Relaxed point defects in GaAl3O6 (P-1)

Each is one defect in a periodic cell, named by the atoms that it adds and removes. Nearby atoms may have rearranged, and its site needn't be the most stable one. Unless it was free, the lattice is the bulk crystal's, which may come from another functional.

One interstitial S atom (Al36Ga12O72S, charge -2), loosely relaxed in r2SCAN:
121
Lattice="-4.2164 7.3275 5.7724 -11.3399 -0.0012 -0.0014 2.9053 -2.9344 11.5453" pbc="T T T"
O -11.65 1.383 1.7
Al -7.011 0.008 1.825
Al -1.382 -0.038 1.79
O -5.833 1.484 1.939
O -8.24 1.402 1.969
O -2.71 1.482 2.023
S -10.09 3.08 2.927
O -7.201 -0.037 3.732
O -1.548 0.004 3.731
O -4.04 -0.004 3.845
O -12.893 2.939 3.782
O -7.183 2.959 3.783
O -9.692 0.031 3.92
Al -2.881 1.484 3.922
O -4.076 2.933 3.894
Al -2.88 4.378 3.904
Al -8.529 1.491 4.067
Al -8.541 4.379 4.082
Ga -5.645 0.021 4.735
Ga 0.016 0.015 4.74
Al -5.624 2.928 4.704
Ga -11.32 5.846 4.702
Ga -5.652 5.818 4.678
Al -11.287 2.924 4.788
O -9.487 2.82 5.093
O -5.609 4.327 5.744
O -8.432 -1.468 5.79
O -2.751 -1.411 5.782
O -2.789 1.413 5.784
O -11.512 1.483 5.803
O -5.563 1.537 5.755
O -11.448 4.379 5.784
O -2.775 4.458 5.77
O -14.077 7.294 5.781
O -8.434 7.315 5.79
O -8.056 1.223 5.872
O -8.18 4.595 5.869
Ga -8.513 2.903 6.698
Al -2.804 0.001 6.819
Ga -2.812 2.941 6.801
Al -14.147 5.876 6.802
Al -8.434 -0.09 6.876
Al -8.453 5.934 6.876
Al -5.549 -1.467 7.609
Al 0.089 -1.475 7.593
O -10.048 -0.014 7.589
O -4.37 -0.007 7.623
Al -11.219 1.469 7.619
Al -5.561 1.471 7.601
Al -11.238 4.409 7.61
Al -5.574 4.39 7.596
O -10.046 5.87 7.619
O -4.378 5.852 7.607
O -10.069 2.939 7.743
O -4.393 2.939 7.719
O -6.899 -0.083 7.813
O -1.273 -0.035 7.762
O -6.896 2.944 7.782
O -1.232 2.953 7.801
O -12.624 5.865 7.763
O -6.91 5.89 7.794
O -5.706 -1.505 9.54
O -0.063 -1.474 9.522
O -0.109 1.444 9.5
O -5.77 1.451 9.491
O -11.414 4.441 9.522
O -5.729 4.425 9.537
O -8.271 1.453 9.606
O -2.599 1.461 9.589
O -8.296 -1.491 9.669
O -2.611 -1.482 9.665
Al -7.099 -0.023 9.688
Al -1.436 -0.01 9.676
Al -7.115 2.927 9.676
Al -1.444 2.934 9.685
O -8.275 4.418 9.687
O -2.608 4.419 9.665
Al -12.758 5.873 9.697
Al -7.081 5.872 9.708
Al -9.869 4.445 10.43
Al -4.18 4.413 10.444
Al -4.174 -1.49 10.475
Al 1.473 -1.504 10.474
Ga -9.854 1.477 10.525
Ga -4.197 1.461 10.493
O -10.024 3.055 11.444
O -4.209 -2.9 11.506
O -9.999 -0.085 11.465
O -4.181 -0.075 11.49
O -6.945 0.027 11.47
O -1.33 0.058 11.515
O -6.96 2.859 11.518
O -1.33 2.86 11.528
O -4.178 3.011 11.467
O -9.901 5.822 11.521
O -4.238 5.802 11.511
Ga -7.005 -1.42 12.632
Ga -1.362 -1.429 12.576
Al -7.031 1.409 12.58
Al -1.362 1.451 12.562
Ga -12.707 4.353 12.58
Ga -7.018 4.367 12.55
O -8.78 1.551 13.034
Al -9.808 -0.006 13.326
O -5.332 1.53 13.293
Al -4.116 2.905 13.332
Al -9.843 2.961 13.298
Al -4.121 0.018 13.358
O -2.883 1.46 13.401
O -8.628 4.39 13.416
O 0.136 1.448 13.517
O -2.962 4.384 13.459
O -11.12 4.398 13.561
O -5.446 4.407 13.551
O -9.98 2.894 15.235
O -4.327 2.897 15.247
O -6.779 2.932 15.438
O -1.124 2.929 15.385
Al -11.308 4.391 15.485
Al -5.632 4.392 15.472
O -2.851 4.387 17.243

One interstitial S atom (Al36Ga12O72S), loosely relaxed in r2SCAN:
121
Lattice="-4.2164 7.3275 5.7724 -11.3399 -0.0012 -0.0014 2.9053 -2.9344 11.5453" pbc="T T T"
Al -1.386 -0.066 1.813
Al -7.026 -0.008 1.811
O -11.625 1.374 1.822
O -5.881 1.463 1.909
O -2.732 1.446 2.025
O -8.36 1.507 2.057
S -10.61 3.648 2.882
O -7.21 -0.018 3.736
O -1.567 -0.031 3.737
O -1.659 2.869 3.825
O -7.142 2.962 3.78
O -9.699 0.011 3.859
O -4.05 -0.032 3.851
Al -2.927 1.448 3.941
O -4.114 2.911 3.912
Al -2.902 4.354 3.922
Al -8.467 1.417 3.972
Al -8.409 4.474 3.982
O -9.575 2.886 4.24
Ga -5.636 -0.017 4.739
Ga 0.023 -0.004 4.706
Al -5.638 2.915 4.744
Ga -11.259 5.832 4.68
Ga -5.586 5.826 4.731
Al -11.447 2.938 4.787
O -8.414 -1.412 5.772
O -2.753 -1.425 5.793
O -8.35 1.383 5.82
O -2.783 1.399 5.8
O -11.397 1.497 5.762
O -5.682 1.498 5.769
O -5.665 4.322 5.774
O -11.384 4.362 5.79
O -2.766 4.438 5.783
O -8.35 4.485 5.823
O -14.077 7.277 5.792
O -8.39 7.3 5.802
Al -8.46 -0.022 6.841
Al -2.799 -0.013 6.83
Ga -8.464 2.935 6.8
Ga -2.812 2.924 6.824
Al -14.14 5.856 6.814
Al -8.464 5.893 6.843
Al -5.545 -1.475 7.611
Al 0.112 -1.463 7.59
O -10.041 -0.006 7.611
O -4.371 -0.019 7.624
Al -5.555 1.444 7.616
Al -11.221 1.456 7.605
Al -11.227 4.411 7.615
Al -5.557 4.379 7.622
O -4.374 5.834 7.614
O -10.043 5.87 7.619
O -10.067 2.931 7.671
O -4.4 2.912 7.714
O -6.922 -0.042 7.774
O -1.256 -0.023 7.755
O -6.883 2.929 7.808
O -1.214 2.945 7.792
O -6.926 5.839 7.774
O -12.608 5.863 7.765
O -5.707 -1.485 9.538
O -0.049 -1.46 9.53
O -11.433 1.449 9.495
O -5.763 1.434 9.513
O -11.394 4.421 9.529
O -8.249 1.448 9.634
O -2.576 1.467 9.589
O -5.72 4.402 9.55
O -8.272 -1.492 9.684
O -2.6 -1.456 9.688
Al -7.089 -0.032 9.689
Al -1.419 0.002 9.681
Al -7.095 2.923 9.699
Al -1.421 2.936 9.689
O -8.275 4.385 9.692
O -2.605 4.399 9.68
Al -7.086 5.842 9.714
Al -12.771 5.854 9.691
Al -4.174 -1.48 10.487
Al 1.489 -1.513 10.462
Ga -9.853 1.445 10.506
Ga -4.165 1.456 10.48
Al -9.856 4.402 10.461
Al -4.176 4.394 10.474
O -4.237 -2.902 11.508
O 1.416 -2.92 11.502
O -9.966 -0.106 11.479
O -4.21 -0.06 11.519
O -6.933 0.015 11.515
O -1.312 0.057 11.529
O -6.92 2.88 11.543
O -1.295 2.881 11.535
O -9.966 2.998 11.483
O -4.194 2.982 11.504
O -9.901 5.791 11.53
O -4.223 5.806 11.511
Al -6.877 1.438 12.519
Ga -7.056 -1.458 12.619
Ga -1.388 -1.446 12.573
Al -1.338 1.464 12.559
Ga -12.679 4.396 12.562
Ga -6.997 4.386 12.598
O -8.742 1.494 13.065
Al -9.902 -0.093 13.32
Al -9.848 2.963 13.33
Al -4.076 0.025 13.379
O -2.863 1.467 13.39
Al -4.05 2.931 13.362
O -8.615 4.369 13.445
O 0.164 1.418 13.525
O -5.319 1.509 13.477
O -2.926 4.41 13.452
O -11.105 4.397 13.567
O -5.407 4.41 13.566
O -9.955 2.87 15.243
O -4.24 2.934 15.278
O -1.095 2.917 15.393
O -6.687 3.006 15.482
Al -11.288 4.386 15.49
Al -5.588 4.447 15.491

One interstitial S atom (Al36Ga12O72S, charge +2), loosely relaxed in r2SCAN:
121
Lattice="-4.2164 7.3275 5.7724 -11.3399 -0.0012 -0.0014 2.9053 -2.9344 11.5453" pbc="T T T"
O -7.134 0.129 0.155
Al -1.385 -0.008 1.822
Al -6.918 0.051 1.946
O -11.502 1.401 1.865
O -5.79 1.514 1.975
O -2.665 1.469 2.018
O -8.299 1.477 2.075
O -1.558 -0.003 3.73
O -9.692 -0.041 3.833
O -7.184 -0.036 3.792
O -12.833 2.96 3.76
O -7.145 2.953 3.778
O -4.032 0 3.862
Al -2.858 1.46 3.949
O -9.697 2.808 3.934
Al -8.524 4.257 3.892
Al -2.943 4.367 3.898
Al -8.538 1.413 3.956
O -4.05 2.916 3.957
Ga 0.037 0.057 4.707
Al -5.626 2.909 4.733
Al -11.274 3.021 4.694
Ga -5.717 5.841 4.697
Ga -5.593 -0.029 4.788
Ga -12.151 5.914 5.369
O -11.342 1.574 5.736
O -5.702 4.34 5.745
O -8.461 4.465 5.733
O -8.374 -1.405 5.806
O -2.756 -1.391 5.767
O -8.375 1.412 5.791
O -2.734 1.417 5.801
O -5.675 1.504 5.78
O -2.705 4.512 5.806
O -13.986 7.156 5.796
O -11.368 4.352 5.854
Al -8.455 0.017 6.828
Al -2.776 0.005 6.84
Ga -8.46 2.948 6.784
Ga -2.75 2.939 6.82
Al -8.499 5.876 6.776
Al -14.232 5.829 6.981
Al -5.644 -1.357 7.641
Al 0.183 -1.41 7.557
O -10.019 0.035 7.604
O -4.363 -0.018 7.62
Al -11.208 1.494 7.584
Al -5.511 1.49 7.613
Al -5.599 4.389 7.602
O -10.023 2.938 7.722
O -4.374 2.964 7.672
Al -11.17 4.385 7.675
O -12.589 5.844 7.738
O -10.015 5.877 7.666
O -6.969 5.851 7.736
O -4.455 5.854 7.66
O -6.931 -0.023 7.785
O -1.226 0.017 7.752
O -6.879 2.945 7.789
O -12.525 2.957 7.824
O -5.654 -1.512 9.532
O 0.018 -1.398 9.519
O -5.743 1.433 9.492
O -11.416 1.483 9.513
O -8.237 1.433 9.629
O -2.582 1.526 9.616
O -11.367 4.431 9.577
O -5.728 4.412 9.551
O -8.228 -1.504 9.698
O -2.568 -1.312 9.703
Al -7.072 -0.012 9.719
Al -1.399 0.105 9.692
Al -7.094 2.908 9.669
Al -1.41 2.958 9.709
O -8.258 4.381 9.715
O -2.58 4.424 9.669
Al -12.732 5.855 9.736
Al -7.1 5.865 9.667
Al -4.156 4.429 10.446
Al -4.138 -1.467 10.54
Al 1.536 -1.48 10.483
Ga -9.838 1.449 10.505
Ga -4.173 1.479 10.507
Al -9.824 4.384 10.504
O 1.412 -2.902 11.5
O -9.908 -0.085 11.505
O -6.925 -0.03 11.548
O -4.209 -0.035 11.544
O -1.287 0.078 11.546
O -6.917 2.794 11.503
O -9.867 2.981 11.543
O -4.221 3.025 11.512
O -4.205 5.84 11.492
O -1.271 2.896 11.558
O -9.818 5.761 11.601
Ga -6.755 4.364 12.358
Ga -6.954 -1.526 12.612
Ga -1.334 -1.445 12.564
Al -7.018 1.392 12.563
Al -1.368 1.478 12.579
Ga -12.636 4.401 12.589
O -8.637 1.373 13.263
Al -9.768 -0.069 13.357
Al -4.084 0.013 13.386
O -2.922 1.496 13.402
Al -9.837 2.777 13.356
Al -4.073 2.954 13.356
O -5.476 1.439 13.511
O 0.158 1.429 13.522
O -2.888 4.418 13.481
O -5.328 4.479 13.509
O -8.228 4.04 13.602
O -10.989 4.393 13.551
S -7.534 3.688 15.085
O -7.295 2.187 15.221
O -10.098 2.861 15.275
O -4.448 2.949 15.269
O -1.204 2.917 15.367
Al -11.354 4.35 15.438
Al -5.462 4.618 15.436
O -5.558 4.361 17.266

One interstitial S atom (Al36Ga12O72S, charge +4), loosely relaxed in r2SCAN:
121
Lattice="-4.2164 7.3275 5.7724 -11.3399 -0.0012 -0.0014 2.9053 -2.9344 11.5453" pbc="T T T"
O -7.119 0.085 0.126
Al -1.408 0.004 1.831
Al -6.89 0.073 1.946
O -11.496 1.416 1.886
O -5.792 1.523 1.967
O -2.657 1.49 2.031
O -8.306 1.488 2.059
O -1.578 -0.004 3.737
O -9.72 -0.035 3.804
O -7.217 -0.039 3.768
O -4.063 -0.017 3.848
O -7.166 2.942 3.776
O -12.859 3.011 3.774
Al -8.583 1.449 3.931
O -9.735 2.952 3.885
Al -3.011 4.244 3.902
Al -8.455 4.29 3.911
Al -2.891 1.409 3.954
O -4.098 2.861 3.95
Ga 0.018 0.011 4.715
Al -5.666 2.892 4.748
Al -11.295 2.987 4.707
Ga -5.624 5.859 4.688
Ga -5.628 -0.032 4.771
O -11.346 1.547 5.721
O -5.657 4.351 5.721
O -8.465 4.476 5.728
Ga -12.258 5.84 5.677
O -8.4 -1.407 5.805
O -2.787 -1.388 5.76
O -8.428 1.422 5.758
O -2.748 1.423 5.798
O -5.705 1.489 5.781
O -11.279 4.341 5.825
O -2.639 4.558 5.769
O -13.986 7.166 5.781
O -8.429 7.288 5.766
Al -8.481 0.027 6.813
Al -2.796 0.005 6.84
Ga -8.469 2.945 6.774
Ga -2.752 2.939 6.822
Al -8.506 5.869 6.797
Al -14.312 5.858 6.999
Al 0.166 -1.429 7.593
Al -5.673 -1.338 7.598
O -10.039 0.018 7.608
O -4.381 -0.023 7.622
Al -11.227 1.464 7.573
Al -5.519 1.496 7.607
Al -5.628 4.389 7.596
O -10.015 2.898 7.735
O -4.376 2.982 7.65
Al -11.128 4.334 7.684
O -12.628 5.837 7.674
O -6.975 5.849 7.738
O -10.037 5.865 7.672
O -4.502 5.857 7.681
O -6.954 -0.015 7.767
O -1.249 -0.015 7.753
O -12.523 2.957 7.799
O -6.884 2.953 7.765
O -5.719 -1.474 9.542
O 0 -1.417 9.544
O -5.754 1.453 9.484
O -0.11 1.462 9.489
O -8.239 1.456 9.595
O -2.597 1.499 9.609
O -11.394 4.436 9.551
O -5.743 4.402 9.558
O -2.593 4.423 9.649
O -8.283 -1.437 9.697
O -2.54 -1.417 9.725
Al -7.085 0.034 9.706
Al -1.412 0.062 9.689
Al -7.105 2.927 9.656
Al -1.426 2.942 9.696
O -8.273 4.388 9.682
Al -12.745 5.858 9.742
Al -7.12 5.858 9.66
Ga -9.853 1.427 10.413
Al -4.161 4.411 10.439
Al -4.139 -1.47 10.542
Al 1.499 -1.447 10.516
Ga -4.187 1.483 10.502
Al -9.84 4.399 10.453
O -9.911 2.962 11.44
O 1.463 -2.894 11.502
O -9.906 -0.039 11.53
O -6.942 0.003 11.548
O -4.213 -0.035 11.539
O -1.286 0.075 11.55
O -6.96 2.817 11.509
O -4.245 3.022 11.527
O -4.237 5.802 11.515
O -1.281 2.896 11.552
O -9.865 5.753 11.575
Ga -6.674 4.381 12.316
Ga -6.961 -1.493 12.605
Ga -1.326 -1.441 12.573
Al -7.013 1.418 12.571
Al -1.382 1.478 12.567
Ga -12.665 4.4 12.583
Al -9.911 2.753 13.177
O -8.618 1.437 13.318
Al -9.738 -0.057 13.373
Al -4.082 0.015 13.382
O -2.916 1.493 13.425
Al -4.075 2.946 13.373
O -8.412 4.148 13.463
O -2.897 4.4 13.511
O -5.491 1.478 13.552
O 0.156 1.476 13.568
O -11.006 4.347 13.582
O -5.374 4.436 13.588
S -8.191 3.905 14.984
O -9.494 3.012 15.222
O -6.988 3.062 15.176
O -4.37 2.935 15.299
O -1.017 2.922 15.417
Al -11.396 4.498 15.453
Al -5.458 4.54 15.505

One interstitial S atom (Al36Ga12O72S, charge -1, atomic moments summing to 0.8 μB), loosely relaxed in r2SCAN:
121
Lattice="-4.2164 7.3275 5.7724 -11.3399 -0.0012 -0.0014 2.9053 -2.9344 11.5453" pbc="T T T"
Al -7.014 -0.018 1.82
Al -1.378 -0.026 1.806
O -11.612 1.422 1.818
O -5.866 1.473 1.92
O -2.709 1.476 2.019
O -8.314 1.447 2.07
S -10.179 3.391 3.111
O -7.184 -0.064 3.727
O -1.561 -0.018 3.716
O -4.049 -0.009 3.822
O -1.603 2.913 3.796
O -7.201 2.979 3.775
O -9.694 -0.054 3.879
Al -2.916 1.477 3.923
O -4.104 2.949 3.875
Al -2.881 4.38 3.914
Al -8.428 4.564 3.885
Al -8.458 1.343 4.044
Ga -5.623 0.014 4.749
Ga 0.022 -0.002 4.721
Al -5.643 2.943 4.699
Ga -11.257 5.824 4.69
Ga -5.595 5.859 4.709
Al -11.427 2.872 4.842
O -9.652 2.416 4.893
O -5.578 1.545 5.743
O -5.68 4.347 5.737
O -8.38 4.509 5.728
O -8.406 -1.471 5.783
O -2.757 -1.397 5.771
O -11.65 1.42 5.827
O -2.853 1.423 5.782
O -11.411 4.355 5.783
O -2.778 4.451 5.778
O -14.074 7.301 5.809
O -8.404 7.297 5.782
O -8.028 1.212 5.867
Ga -8.538 2.86 6.595
Al -2.803 0.011 6.816
Ga -2.832 2.937 6.82
Al -14.142 5.867 6.815
Al -8.468 5.87 6.807
Al -8.421 -0.103 6.885
Al -5.534 -1.461 7.626
Al 0.103 -1.461 7.573
O -10.044 -0.007 7.567
O -4.37 0.003 7.628
Al -11.244 1.444 7.612
Al -5.578 1.471 7.595
O -10.076 2.899 7.631
Al -11.225 4.392 7.604
Al -5.596 4.392 7.59
O -10.039 5.85 7.597
O -4.387 5.852 7.597
O -4.42 2.945 7.719
O -6.936 5.854 7.745
O -6.896 -0.08 7.825
O -1.279 -0.039 7.779
O -6.935 2.945 7.752
O -1.237 2.946 7.801
O -12.607 5.849 7.762
O -0.043 -1.448 9.525
O -11.437 1.449 9.499
O -5.78 1.457 9.499
O -11.392 4.408 9.52
O -5.744 4.42 9.523
O -5.695 -1.492 9.563
O -8.265 1.449 9.636
O -2.592 1.463 9.6
O -8.271 -1.477 9.693
O -2.604 -1.44 9.696
Al -7.084 -0.015 9.716
Al -1.43 0.007 9.688
Al -7.129 2.937 9.658
Al -1.436 2.923 9.689
O -8.29 4.413 9.685
O -2.605 4.387 9.665
Al -12.758 5.818 9.695
Al -7.094 5.864 9.69
Al -4.188 4.403 10.43
Al -4.166 -1.487 10.502
Al 1.489 -1.483 10.47
Ga -9.855 1.476 10.532
Ga -4.194 1.458 10.482
Al -9.862 4.438 10.461
O -4.221 -2.91 11.518
O 1.41 -2.898 11.498
O -9.976 -0.082 11.486
O -4.211 -0.062 11.52
O -6.93 0.035 11.535
O -1.318 0.049 11.536
O -6.945 2.892 11.516
O -1.307 2.855 11.535
O -9.995 3.041 11.478
O -4.186 3.003 11.467
O -9.899 5.822 11.537
O -4.235 5.791 11.496
Ga -1.371 -1.457 12.582
Al -1.345 1.448 12.574
Al -6.996 1.465 12.557
Ga -12.663 4.352 12.58
Ga -6.999 4.399 12.562
Ga -7.021 -1.429 12.658
O -8.741 1.523 13.064
Al -9.838 -0.014 13.338
Al -9.816 2.964 13.328
Al -4.062 2.955 13.314
Al -4.103 0.028 13.374
O -2.878 1.473 13.398
O -5.327 1.579 13.382
O -8.608 4.396 13.43
O -2.924 4.415 13.443
O 0.161 1.448 13.525
O -5.41 4.44 13.539
O -11.093 4.401 13.582
O -4.252 2.978 15.245
O -9.947 2.884 15.251
O -1.091 2.943 15.396
O -6.744 3.073 15.387
Al -11.275 4.403 15.503
Al -5.603 4.479 15.467

One interstitial S atom (Al36Ga12O72S, charge +1, atomic moments summing to 0.8 μB), relaxed in r2SCAN:
121
Lattice="-4.2164 7.3275 5.7724 -11.3399 -0.0012 -0.0014 2.9053 -2.9344 11.5453" pbc="T T T"
Al -7.018 -0.017 1.827
Al -1.37 -0.036 1.831
O -11.58 1.474 1.867
O -5.875 1.455 1.914
O -2.727 1.443 2.01
O -8.361 1.512 2.058
S -10.609 3.651 2.881
O -7.21 -0.019 3.74
O -1.556 -0.011 3.732
O -4.046 -0.022 3.846
O -1.635 2.879 3.809
O -7.155 2.96 3.791
O -9.703 -0.001 3.855
Al -2.927 1.451 3.944
O -4.102 2.922 3.909
Al -2.902 4.369 3.928
Al -8.47 1.394 3.971
Al -8.35 4.457 4.007
O -9.642 2.855 4.183
Ga -5.631 -0.012 4.741
Ga 0.028 -0.019 4.718
Al -5.63 2.928 4.744
Ga -11.291 5.848 4.726
Al -11.48 2.926 4.843
Ga -5.58 5.862 4.75
O -8.419 -1.418 5.774
O -2.75 -1.413 5.784
O -8.375 1.382 5.813
O -2.773 1.411 5.798
O -11.397 1.478 5.781
O -5.683 1.51 5.763
O -5.669 4.343 5.769
O -11.38 4.362 5.803
O -2.758 4.44 5.785
O -8.376 4.451 5.826
O -14.078 7.269 5.783
O -8.416 7.253 5.778
Al -8.464 -0.029 6.838
Al -2.797 -0.006 6.827
Ga -8.467 2.911 6.827
Ga -2.814 2.928 6.835
Al -14.134 5.854 6.821
Al -8.465 5.864 6.852
Al -5.542 -1.463 7.605
Al 0.111 -1.469 7.596
O -10.039 -0.015 7.623
O -4.368 -0.009 7.622
Al -11.226 1.441 7.62
Al -5.551 1.454 7.61
Al -11.226 4.402 7.636
Al -5.555 4.397 7.62
O -10.043 5.861 7.626
O -4.371 5.864 7.612
O -10.072 2.919 7.688
O -4.403 2.928 7.712
O -6.919 -0.036 7.762
O -1.258 -0.035 7.76
O -6.876 2.937 7.8
O -1.214 2.941 7.796
O -12.603 5.862 7.768
O -6.92 5.85 7.767
O -5.712 -1.483 9.535
O -0.056 -1.471 9.537
O -5.762 1.438 9.508
O -0.099 1.443 9.504
O -11.396 4.414 9.541
O -5.719 4.415 9.544
O -8.243 1.459 9.614
O -2.572 1.452 9.592
O -8.273 -1.482 9.676
O -2.605 -1.484 9.692
Al -7.089 -0.024 9.667
Al -1.42 -0.017 9.684
Al -7.09 2.937 9.682
Al -1.424 2.926 9.694
O -8.277 4.394 9.679
O -2.608 4.389 9.682
Al -12.773 5.842 9.697
Al -7.087 5.849 9.708
Al -4.181 -1.475 10.482
Al 1.489 -1.485 10.452
Ga -9.848 1.466 10.475
Ga -4.162 1.453 10.469
Al -9.852 4.406 10.465
Al -4.179 4.385 10.477
O -4.237 -2.889 11.521
O 1.44 -2.875 11.525
O -9.94 -0.074 11.476
O -4.218 -0.059 11.519
O -6.936 0.017 11.499
O -1.307 0.035 11.536
O -6.919 2.9 11.521
O -1.293 2.87 11.541
O -9.939 2.995 11.49
O -4.203 2.97 11.507
O -9.896 5.796 11.529
O -4.226 5.793 11.519
Al -6.84 1.452 12.461
Ga -7.025 -1.468 12.578
Ga -1.395 -1.485 12.553
Al -1.347 1.451 12.56
Ga -12.683 4.39 12.562
Ga -7.003 4.399 12.585
O -8.673 1.522 13.122
Al -9.966 -0.077 13.295
Al -9.844 2.983 13.333
Al -4.074 0.011 13.375
O -2.875 1.458 13.394
Al -4.049 2.93 13.359
O -8.612 4.379 13.448
O 0.179 1.419 13.513
O -5.343 1.501 13.496
O -2.929 4.402 13.457
O -11.104 4.397 13.563
O -5.42 4.391 13.571
O -9.954 2.866 15.245
O -4.248 2.937 15.293
O -6.737 2.904 15.435
O -1.1 2.925 15.389
Al -11.297 4.396 15.476
Al -5.607 4.416 15.471

One interstitial S atom (Al36Ga12O72S, charge +3, atomic moments summing to 0.8 μB), loosely relaxed in r2SCAN:
121
Lattice="-4.2164 7.3275 5.7724 -11.3399 -0.0012 -0.0014 2.9053 -2.9344 11.5453" pbc="T T T"
O -7.155 0.068 0.101
Al -1.413 0.016 1.861
Al -6.913 0.057 1.914
O -11.506 1.432 1.922
O -5.802 1.511 1.935
O -2.671 1.493 2.04
O -8.308 1.499 2.051
O -9.712 -0.017 3.781
O -7.206 -0.023 3.757
O -1.588 0.008 3.754
O -12.867 2.986 3.784
O -7.145 2.955 3.77
O -4.057 0.008 3.867
Al -8.566 1.472 3.919
O -9.719 2.976 3.89
Al -8.433 4.322 3.892
Al -2.978 4.364 3.895
Al -2.886 1.462 3.967
O -4.072 2.923 3.972
Ga 0.025 0.036 4.695
Al -11.297 3.01 4.691
Ga -5.629 -0.023 4.773
Al -5.642 2.913 4.752
Ga -5.659 5.852 4.768
Ga -12.357 5.862 5.528
O -8.415 1.434 5.749
O -11.336 1.566 5.71
O -8.443 4.494 5.719
O -8.391 -1.385 5.776
O -2.781 -1.392 5.773
O -2.751 1.427 5.815
O -5.7 1.502 5.785
O -5.691 4.335 5.78
O -11.314 4.396 5.775
O -2.713 4.554 5.846
O -14.045 7.156 5.841
O -8.401 7.294 5.758
Al -8.47 0.037 6.8
Al -2.797 0.007 6.844
Ga -2.777 2.945 6.833
Ga -8.461 2.963 6.759
Al -8.5 5.881 6.795
Al -14.301 5.852 7.073
Al 0.185 -1.42 7.559
Al -5.673 -1.347 7.619
O -10.03 0.035 7.586
O -4.381 -0.023 7.629
Al -11.214 1.485 7.563
Al -5.53 1.489 7.617
Al -11.149 4.377 7.647
Al -5.634 4.385 7.632
O -1.238 -0.012 7.746
O -10.026 2.934 7.69
O -4.39 2.966 7.696
O -12.597 5.845 7.692
O -10.026 5.877 7.661
O -4.511 5.86 7.729
O -6.956 -0.017 7.773
O -6.9 2.943 7.787
O -12.521 2.963 7.787
O -6.987 5.851 7.76
O -5.674 -1.526 9.523
O 0.036 -1.413 9.534
O -5.767 1.432 9.495
O -11.43 1.469 9.482
O -8.253 1.439 9.617
O -2.587 1.49 9.591
O -11.379 4.434 9.551
O -5.756 4.398 9.572
O -2.59 4.434 9.625
O -8.242 -1.488 9.714
O -2.538 -1.456 9.702
Al -7.091 0.003 9.718
Al -1.4 0.054 9.667
Al -7.118 2.913 9.672
Al -1.417 2.947 9.676
O -8.279 4.383 9.71
Al -12.729 5.871 9.72
Al -7.131 5.868 9.676
Al -4.159 4.419 10.425
Al -4.135 -1.493 10.526
Al 1.537 -1.459 10.524
Ga -9.859 1.44 10.464
Ga -4.182 1.474 10.487
Al -9.844 4.387 10.49
O 1.444 -2.879 11.548
O -4.212 -0.052 11.511
O -9.878 -0.049 11.543
O -1.282 0.058 11.513
O -6.949 2.803 11.518
O -1.281 2.897 11.523
O -9.896 2.964 11.513
O -4.229 3.021 11.499
O -4.22 5.824 11.483
O -6.952 -0.007 11.559
O -9.853 5.765 11.584
Ga -6.681 4.373 12.331
Al -1.376 1.468 12.529
Ga -12.647 4.412 12.543
Ga -6.982 -1.505 12.616
Ga -1.322 -1.44 12.567
Al -7.018 1.406 12.583
Al -9.933 2.77 13.296
Al -4.029 2.954 13.35
Al -9.765 -0.045 13.397
Al -4.084 0.014 13.358
O -8.606 1.449 13.394
O -2.918 1.476 13.356
O -2.883 4.426 13.444
O 0.138 1.425 13.508
O -5.471 1.464 13.525
O -8.332 4.105 13.508
O -11.021 4.386 13.531
O -5.328 4.458 13.552
S -8.014 3.695 15.002
O -6.659 3.077 15.183
O -10.165 2.884 15.305
O -4.294 2.935 15.269
O -1.205 2.919 15.368
Al -11.388 4.37 15.435
Al -5.393 4.536 15.488
